Relaxed surfaces of Mn3CdSi2O8 (Pmn21)

Miller indices refer to the conventional cell with roughly a = 6.4 Å, b = 10.8 Å, c = 4.9 Å. A slab's termination, or an adsorbate's site, needn't be the most stable one. Unless it was free, the lattice is the bulk crystal's, which may come from another functional.

A (010) slab with OH added as an adsorbate (4 Cd, 1 H, 12 Mn, 33 O and 8 Si atoms, net moment 1 μB), relaxed in r2SCAN+U with the first 18 atoms held:
58
Lattice="4.9192 0 0 0 12.6985 0 0 0 24.5519" pbc="T T F"
Mn 4.525 0.003 6.402
Mn 4.534 6.35 6.396
O 3.954 1.834 6.528
O 3.953 4.522 6.529
O 3.958 8.18 6.532
O 3.957 10.869 6.531
Si 4.563 3.178 7.23
Si 4.567 9.525 7.232
O 1.237 3.179 7.421
O 1.24 9.524 7.423
O 1.103 0.002 7.794
O 1.102 6.352 7.797
Mn 2.429 1.648 8.24
Mn 2.43 4.708 8.241
Mn 2.435 7.993 8.241
Mn 2.433 11.055 8.239
O 3.811 3.177 8.726
O 3.813 9.526 8.728
O 3.702 0.006 9.182
O 3.701 6.348 9.185
Si 0.398 0.006 9.317
Si 0.395 6.347 9.32
O 1.071 1.312 10.028
O 1.069 5.042 10.033
O 1.082 7.649 10.029
O 1.083 11.403 10.025
Cd 0.038 3.174 10.686
Cd 0.086 9.527 10.659
Cd 2.553 0.006 11.372
Cd 2.548 6.347 11.372
O 3.56 8.216 12.014
O 3.555 10.822 12.004
O 3.513 1.887 12.077
O 3.516 4.473 12.077
Si 2.882 9.521 12.725
O 1.183 3.186 12.847
Si 2.801 3.18 12.777
O 1.268 9.518 12.862
O 1.37 0.003 13.287
O 1.383 6.344 13.31
Mn 4.904 1.551 13.833
Mn 4.905 4.805 13.818
Mn 0.018 7.889 13.796
Mn 0.014 11.163 13.791
O 3.592 9.524 14.245
O 3.439 3.185 14.332
O 3.755 6.357 14.608
O 3.743 12.692 14.583
Si 2.152 0.01 14.765
Si 2.163 6.35 14.785
O 1.581 1.399 15.411
O 1.59 4.97 15.46
O 1.552 7.683 15.504
O 1.54 11.374 15.483
Mn 2.1 9.534 15.646
Mn 2.103 3.18 15.785
O 1.346 3.178 17.42
H 1.123 4.084 17.666

A (010) slab with O added as an adsorbate (4 Cd, 12 Mn, 33 O and 8 Si atoms), relaxed in r2SCAN+U with the first 18 atoms held:
57
Lattice="4.9192 0 0 0 12.6985 0 0 0 24.5519" pbc="T T F"
Mn 4.525 0.003 6.402
Mn 4.534 6.35 6.396
O 3.954 1.834 6.528
O 3.953 4.522 6.529
O 3.958 8.18 6.532
O 3.957 10.869 6.531
Si 4.563 3.178 7.23
Si 4.567 9.525 7.232
O 1.237 3.179 7.421
O 1.24 9.524 7.423
O 1.103 0.002 7.794
O 1.102 6.352 7.797
Mn 2.429 1.648 8.24
Mn 2.43 4.708 8.241
Mn 2.435 7.993 8.241
Mn 2.433 11.055 8.239
O 3.811 3.177 8.726
O 3.813 9.526 8.728
O 3.697 6.358 9.178
O 3.699 12.696 9.171
Si 0.393 0.003 9.312
Si 0.39 6.349 9.319
O 1.07 1.307 10.02
O 1.067 5.051 10.039
O 1.077 7.644 10.048
O 1.079 11.401 10.026
Cd 0.05 3.172 10.676
Cd 0.08 9.53 10.651
Cd 2.533 0.012 11.376
Cd 2.507 6.35 11.412
O 3.503 1.891 12.012
O 3.494 4.493 12.029
O 3.553 8.202 12.036
O 3.543 10.82 11.995
Si 2.792 3.182 12.72
Si 2.88 9.521 12.728
O 1.178 3.18 12.802
O 1.266 9.507 12.848
O 1.34 0.024 13.302
O 1.422 6.23 13.508
Mn 4.89 1.591 13.835
Mn 4.828 4.818 13.813
Mn 0.079 7.933 13.79
Mn 4.894 11.203 13.786
O 3.47 3.19 14.244
O 3.597 9.555 14.242
O 3.689 0.025 14.609
O 3.801 6.505 14.651
Si 2.095 0.019 14.794
Si 2.236 6.48 14.914
O 1.471 1.332 15.519
O 1.546 7.801 15.546
O 1.488 11.371 15.495
Mn 2.187 9.606 15.705
Mn 2.223 3.087 15.842
O 0.719 4.469 15.764
O 2.017 5.197 15.998

A (010) slab with O added as an adsorbate (4 Cd, 12 Mn, 33 O and 8 Si atoms), relaxed in r2SCAN+U with the first 18 atoms held:
57
Lattice="4.9192 0 0 0 12.6985 0 0 0 24.5519" pbc="T T F"
Mn 4.525 0.003 6.402
Mn 4.534 6.35 6.396
O 3.954 1.834 6.528
O 3.953 4.522 6.529
O 3.958 8.18 6.532
O 3.957 10.869 6.531
Si 4.563 3.178 7.23
Si 4.567 9.525 7.232
O 1.237 3.179 7.421
O 1.24 9.524 7.423
O 1.103 0.002 7.794
O 1.102 6.352 7.797
Mn 2.429 1.648 8.24
Mn 2.43 4.708 8.241
Mn 2.435 7.993 8.241
Mn 2.433 11.055 8.239
O 3.811 3.177 8.726
O 3.813 9.526 8.728
O 3.701 0.017 9.181
O 3.707 6.34 9.207
Si 0.394 0.019 9.317
Si 0.402 6.334 9.328
O 1.075 1.348 9.99
O 1.103 7.631 10.029
O 1.094 11.419 10.018
O 1.073 5.03 10.057
Cd 0.118 9.524 10.628
Cd 0.025 3.183 10.652
Cd 2.485 0.083 11.431
Cd 2.547 6.424 11.429
O 3.501 1.979 11.963
O 3.588 8.297 12.025
O 3.555 10.923 11.996
O 3.504 4.552 12.198
O 1.265 9.559 12.704
Si 2.87 9.59 12.704
O 0.673 0.154 12.764
Si 2.875 3.195 12.831
O 1.273 3.109 13.14
O 1.391 6.445 13.369
Mn 4.82 11.313 13.519
Mn 4.825 1.459 13.779
Mn 0.013 4.929 13.895
Mn 0.084 8.065 13.907
O 3.655 9.752 14.179
O 3.456 0.151 14.277
O 3.7 3.043 14.312
O 3.788 6.476 14.643
Si 2.191 6.493 14.85
O 1.177 11.361 14.845
Si 2.245 12.537 15.38
O 1.408 1.262 15.507
O 1.633 5.085 15.513
O 1.67 7.92 15.473
Mn 1.977 3.147 15.567
Mn 2.313 9.839 15.887
O 2.83 11.662 16.593

A (010) slab with O2H added as an adsorbate (4 Cd, 1 H, 12 Mn, 34 O and 8 Si atoms, net moment 1 μB), relaxed in r2SCAN+U with the first 18 atoms held:
59
Lattice="4.9192 0 0 0 12.6985 0 0 0 24.5519" pbc="T T F"
Mn 4.525 0.003 6.402
Mn 4.534 6.35 6.396
O 3.954 1.834 6.528
O 3.953 4.522 6.529
O 3.958 8.18 6.532
O 3.957 10.869 6.531
Si 4.563 3.178 7.23
Si 4.567 9.525 7.232
O 1.237 3.179 7.421
O 1.24 9.524 7.423
O 1.103 0.002 7.794
O 1.102 6.352 7.797
Mn 2.429 1.648 8.24
Mn 2.43 4.708 8.241
Mn 2.435 7.993 8.241
Mn 2.433 11.055 8.239
O 3.811 3.177 8.726
O 3.813 9.526 8.728
O 3.694 6.369 9.176
O 3.704 12.69 9.18
Si 0.388 6.361 9.316
Si 0.398 12.688 9.318
O 1.089 1.288 10.022
O 1.069 5.064 10.029
O 1.063 7.667 10.037
O 1.077 11.386 10.039
Cd 0.081 3.162 10.636
Cd 0.049 9.532 10.691
Cd 2.538 0.011 11.402
Cd 2.515 6.391 11.382
O 3.506 4.501 11.938
O 3.539 1.891 11.98
O 3.543 8.233 12.091
O 3.552 10.84 12.077
Si 2.834 3.193 12.663
O 1.222 3.196 12.752
Si 2.879 9.545 12.809
O 1.267 9.547 12.991
O 1.391 0.079 13.366
O 1.339 6.355 13.352
Mn 4.894 4.818 13.634
Mn 0.035 1.642 13.855
Mn 4.856 7.854 13.913
Mn 0.014 11.234 13.857
O 3.558 3.245 14.164
O 3.594 9.54 14.328
O 3.768 0.082 14.633
O 3.666 6.255 14.684
Si 2.177 0.113 14.845
Si 2.067 6.275 14.857
O 1.647 1.553 15.473
O 1.43 4.853 15.476
O 1.491 7.637 15.571
Mn 1.988 9.547 15.616
O 1.576 11.458 15.557
Mn 2.511 3.236 15.896
H 4.738 4.453 16.409
O 3.955 2.751 16.964
O 3.966 4.18 16.983

A (010) slab with O2H added as an adsorbate (4 Cd, 1 H, 12 Mn, 34 O and 8 Si atoms, net moment 1 μB), relaxed in r2SCAN+U with the first 18 atoms held:
59
Lattice="4.9192 0 0 0 12.6985 0 0 0 24.5519" pbc="T T F"
Mn 4.525 0.003 6.402
Mn 4.534 6.35 6.396
O 3.954 1.834 6.528
O 3.953 4.522 6.529
O 3.958 8.18 6.532
O 3.957 10.869 6.531
Si 4.563 3.178 7.23
Si 4.567 9.525 7.232
O 1.237 3.179 7.421
O 1.24 9.524 7.423
O 1.103 0.002 7.794
O 1.102 6.352 7.797
Mn 2.429 1.648 8.24
Mn 2.43 4.708 8.241
Mn 2.435 7.993 8.241
Mn 2.433 11.055 8.239
O 3.811 3.177 8.726
O 3.813 9.526 8.728
O 3.702 0.002 9.181
O 3.7 6.352 9.184
Si 0.397 0.002 9.317
Si 0.395 6.351 9.319
O 1.075 1.305 10.027
O 1.072 5.048 10.031
O 1.078 7.654 10.031
O 1.08 11.398 10.028
Cd 0.05 3.174 10.67
Cd 0.076 9.528 10.67
Cd 2.544 0.002 11.38
Cd 2.541 6.357 11.376
O 3.517 1.887 12.048
O 3.519 4.48 12.05
O 3.555 8.221 12.033
O 3.552 10.826 12.026
Si 2.805 3.182 12.738
Si 2.878 9.525 12.748
O 1.19 3.186 12.813
O 1.264 9.524 12.895
O 1.369 0.012 13.306
O 1.377 6.351 13.318
Mn 4.917 1.564 13.824
Mn 4.918 4.803 13.792
Mn 0 7.879 13.823
Mn 0 11.181 13.816
O 3.467 3.186 14.284
O 3.59 9.527 14.268
O 3.734 0.023 14.603
O 3.74 6.33 14.628
Si 2.141 0.037 14.792
Si 2.144 6.327 14.803
O 1.568 1.437 15.426
O 1.565 4.932 15.449
O 1.543 7.668 15.523
O 1.537 11.393 15.506
Mn 2.063 9.534 15.636
Mn 2.3 3.187 15.826
O 3.51 3.033 17.618
O 2.077 3.225 17.661
H 3.857 3.911 17.849

A (010) slab with O2H added as an adsorbate (4 Cd, 1 H, 12 Mn, 34 O and 8 Si atoms, net moment 1 μB), relaxed in r2SCAN+U with the first 18 atoms held:
59
Lattice="4.9192 0 0 0 12.6985 0 0 0 24.5519" pbc="T T F"
Mn 4.525 0.003 6.402
Mn 4.534 6.35 6.396
O 3.954 1.834 6.528
O 3.953 4.522 6.529
O 3.958 8.18 6.532
O 3.957 10.869 6.531
Si 4.563 3.178 7.23
Si 4.567 9.525 7.232
O 1.237 3.179 7.421
O 1.24 9.524 7.423
O 1.103 0.002 7.794
O 1.102 6.352 7.797
Mn 2.429 1.648 8.24
Mn 2.43 4.708 8.241
Mn 2.435 7.993 8.241
Mn 2.433 11.055 8.239
O 3.811 3.177 8.726
O 3.813 9.526 8.728
O 3.701 0.002 9.179
O 3.701 6.35 9.185
Si 0.396 0.003 9.316
Si 0.395 6.351 9.32
O 1.072 1.306 10.028
O 1.074 5.047 10.03
O 1.079 7.654 10.03
O 1.078 11.398 10.027
Cd 0.05 3.18 10.674
Cd 0.077 9.524 10.668
Cd 2.542 6.345 11.38
Cd 2.546 12.697 11.37
O 3.516 1.881 12.046
O 3.55 8.218 12.026
O 3.549 10.823 12.024
O 3.523 4.474 12.064
Si 2.809 3.176 12.748
Si 2.874 9.521 12.743
O 1.194 3.175 12.819
O 1.261 9.52 12.894
O 1.365 6.345 13.31
O 1.37 12.696 13.3
Mn 4.916 1.55 13.786
Mn 4.919 4.785 13.843
Mn 4.91 7.866 13.813
Mn 4.915 11.17 13.815
O 3.476 3.16 14.293
O 3.586 9.521 14.263
O 3.732 0.019 14.603
O 3.729 6.331 14.625
Si 2.14 0.021 14.784
Si 2.133 6.317 14.795
O 1.553 1.419 15.422
O 1.56 4.929 15.45
O 1.536 7.659 15.524
O 1.534 11.383 15.505
Mn 2.055 9.522 15.624
Mn 2.304 3.119 15.839
O 1.953 3.127 17.643
O 3.13 3.954 17.653
H 2.752 4.851 17.671

A (010) slab with O2H added as an adsorbate (4 Cd, 1 H, 12 Mn, 34 O and 8 Si atoms, net moment 1 μB), relaxed in r2SCAN+U with the first 18 atoms held:
59
Lattice="4.9192 0 0 0 12.6985 0 0 0 24.5519" pbc="T T F"
Mn 4.525 0.003 6.402
Mn 4.534 6.35 6.396
O 3.954 1.834 6.528
O 3.953 4.522 6.529
O 3.958 8.18 6.532
O 3.957 10.869 6.531
Si 4.563 3.178 7.23
Si 4.567 9.525 7.232
O 1.237 3.179 7.421
O 1.24 9.524 7.423
O 1.103 0.002 7.794
O 1.102 6.352 7.797
Mn 2.429 1.648 8.24
Mn 2.43 4.708 8.241
Mn 2.435 7.993 8.241
Mn 2.433 11.055 8.239
O 3.811 3.177 8.726
O 3.813 9.526 8.728
O 3.701 0.002 9.18
O 3.701 6.35 9.185
Si 0.396 0.003 9.316
Si 0.395 6.351 9.32
O 1.072 1.307 10.028
O 1.074 5.047 10.03
O 1.079 7.653 10.031
O 1.078 11.398 10.027
Cd 0.05 3.18 10.675
Cd 0.077 9.524 10.666
Cd 2.548 0 11.368
Cd 2.542 6.345 11.38
O 3.517 1.883 12.049
O 3.55 8.219 12.023
O 3.548 10.823 12.021
O 3.524 4.475 12.067
Si 2.873 9.521 12.739
O 1.195 3.176 12.823
Si 2.81 3.177 12.752
O 1.261 9.519 12.89
O 1.367 6.345 13.31
O 1.371 12.695 13.297
Mn 4.918 1.55 13.787
Mn 0 4.788 13.845
Mn 4.912 7.867 13.808
Mn 4.917 11.169 13.81
O 3.477 3.162 14.298
O 3.585 9.522 14.259
O 3.734 0.017 14.601
O 3.73 6.334 14.623
Si 2.142 0.019 14.78
Si 2.134 6.319 14.795
O 1.556 1.418 15.417
O 1.561 4.931 15.45
O 1.536 7.66 15.523
O 1.534 11.383 15.501
Mn 2.06 9.522 15.625
Mn 2.295 3.119 15.838
O 1.895 3.124 17.631
O 3.05 3.977 17.682
H 2.649 4.864 17.662

A (010) slab (4 Cd, 12 Mn, 32 O and 8 Si atoms), relaxed in r2SCAN+U with the first 18 atoms held:
56
Lattice="4.9192 0 0 0 12.6985 0 0 0 24.5519" pbc="T T F"
Mn 4.525 0.003 6.402
Mn 4.534 6.35 6.396
O 3.954 1.834 6.528
O 3.953 4.522 6.529
O 3.958 8.18 6.532
O 3.957 10.869 6.531
Si 4.563 3.178 7.23
Si 4.567 9.525 7.232
O 1.237 3.179 7.421
O 1.24 9.524 7.423
O 1.103 0.002 7.794
O 1.102 6.352 7.797
Mn 2.429 1.648 8.24
Mn 2.43 4.708 8.241
Mn 2.435 7.993 8.241
Mn 2.433 11.055 8.239
O 3.811 3.177 8.726
O 3.813 9.526 8.728
O 3.699 0.002 9.176
O 3.698 6.351 9.18
Si 0.393 0.002 9.315
Si 0.392 6.352 9.318
O 1.074 1.304 10.028
O 1.073 5.049 10.031
O 1.074 7.654 10.031
O 1.074 11.399 10.029
Cd 0.068 3.176 10.668
Cd 0.069 9.526 10.669
Cd 2.528 0.001 11.383
Cd 2.529 6.351 11.385
O 3.533 1.874 12.022
O 3.533 4.478 12.022
O 3.534 8.224 12.023
O 3.533 10.828 12.023
Si 2.852 3.176 12.736
Si 2.852 9.526 12.737
O 1.239 3.176 12.874
O 1.239 9.526 12.875
O 1.352 0.001 13.325
O 1.352 6.35 13.325
Mn 4.891 1.531 13.813
Mn 4.891 4.82 13.814
Mn 4.891 7.881 13.813
Mn 4.892 11.169 13.814
O 3.562 3.176 14.257
O 3.562 9.526 14.257
O 3.698 0.001 14.63
O 3.697 6.351 14.629
Si 2.105 0.001 14.82
Si 2.104 6.351 14.82
O 1.496 1.346 15.522
O 1.496 5.006 15.522
O 1.496 7.695 15.522
O 1.496 11.355 15.522
Mn 2.068 3.176 15.652
Mn 2.069 9.525 15.652
